Relaxed point defects in MgTe5Sr4 (I4)

Each is one defect in a periodic cell, named by the atoms that it adds and removes. Nearby atoms may have rearranged, and its site needn't be the most stable one. Unless it was free, the lattice is the bulk crystal's, which may come from another functional.

One Mg vacancy (Mg9Sr40Te50, charge -2), relaxed in r2SCAN:
99
Lattice="10.3462 10.3462 -6.6836 15.5194 -5.1731 -3.3418 0 -10.3462 -13.3672" pbc="T T T"
Te 19.705 -7.441 -20.067
Sr 22.776 -6.14 -20.117
Sr 18.632 -4.203 -20.084
Te 21.66 -2.902 -20.075
Sr 14.487 -2.067 -20.076
Sr 11.314 -3.078 -16.775
Te 20.688 0.007 -16.843
Sr 13.433 0.966 -16.778
Te 14.492 -12.388 -16.735
Sr 17.581 -11.384 -16.734
Sr 13.431 -9.326 -16.731
Te 16.474 -8.067 -16.736
Sr 9.382 -7.23 -16.746
Sr 19.682 -7.246 -16.734
Te 12.61 -6.127 -16.726
Te 8.077 -4.212 -16.737
Te 18.43 -4.192 -16.739
Sr 21.685 -3.099 -16.738
Te 14.567 -2.278 -16.729
Sr 17.587 -0.968 -16.742
Mg 5.172 -5.165 -16.363
Mg 15.521 -5.175 -16.367
Te 10.343 0.001 -16.26
Te 5.174 -5.162 -13.499
Te 15.537 -5.173 -13.476
Sr 14.555 -12.435 -13.44
Te 7.458 -11.328 -13.397
Te 13.261 -9.377 -13.382
Te 3.132 -9.324 -13.388
Sr 6.204 -8.265 -13.396
Sr 16.49 -8.288 -13.395
Te 9.405 -7.429 -13.409
Sr 12.432 -6.166 -13.385
Sr 8.282 -4.18 -13.396
Sr 18.638 -4.194 -13.392
Te 11.351 -3.022 -13.396
Te 21.67 -2.913 -13.401
Sr 14.533 -2.068 -13.387
Te 7.316 -0.998 -13.4
Te 17.791 -0.969 -13.398
Mg 10.345 0.002 -13.381
Te 13.377 0.996 -13.409
Te 23.598 0.962 -13.397
Sr 16.521 2.075 -13.39
Te 19.729 2.917 -13.414
Te 9.35 3.028 -13.399
Sr 12.423 4.181 -13.398
Mg 10.355 -10.35 -13.033
Mg 20.699 0.008 -13.029
Te 10.339 0.001 -10.427
Te 20.688 -0.016 -10.168
Te 16.495 -8.1 -10.056
Sr 9.377 -7.234 -10.061
Te 2.276 -6.134 -10.054
Te 8.088 -4.205 -10.054
Te 18.462 -4.203 -10.056
Sr 11.325 -3.086 -10.073
Te 14.552 -2.253 -10.054
Sr 7.25 -0.975 -10.07
Sr 17.586 -0.989 -10.053
Sr 13.431 0.96 -10.08
Sr 9.387 3.096 -10.064
Te 12.622 4.198 -10.075
Te 18.408 6.148 -10.063
Sr 13.443 -9.332 -10.05
Te 6.159 -8.083 -10.047
Te 12.582 -6.128 -10.038
Te 4.2 -2.262 -10.047
Te 16.463 2.238 -10.042
Sr 19.663 3.087 -10.045
Te 22.73 4.15 -10.039
Sr 11.316 7.245 -9.993
Mg 15.521 -5.177 -9.757
Mg 5.177 -5.186 -9.699
Mg 15.517 5.171 -9.684
Te 15.523 -5.173 -6.946
Te 5.181 -5.167 -6.829
Te 15.538 5.163 -6.82
Sr 8.282 -4.2 -6.706
Te 11.303 -2.889 -6.728
Sr 4.19 -2.069 -6.71
Sr 14.551 -2.086 -6.654
Te 7.438 -0.975 -6.717
Te 17.785 -0.966 -6.722
Te 13.252 0.942 -6.74
Sr 6.16 2.067 -6.714
Sr 16.486 2.057 -6.7
Te 9.382 2.878 -6.723
Sr 12.433 4.148 -6.714
Sr 8.282 6.209 -6.71
Te 11.371 7.212 -6.699
Sr 12.429 -6.141 -6.646
Mg 10.345 0.004 -6.307
Te 10.327 0.005 -3.457
Sr 11.38 -3.111 -3.365
Te 4.204 -2.268 -3.383
Sr 7.232 -0.975 -3.36
Te 6.156 2.271 -3.392
Sr 3.102 0.971 -3.309
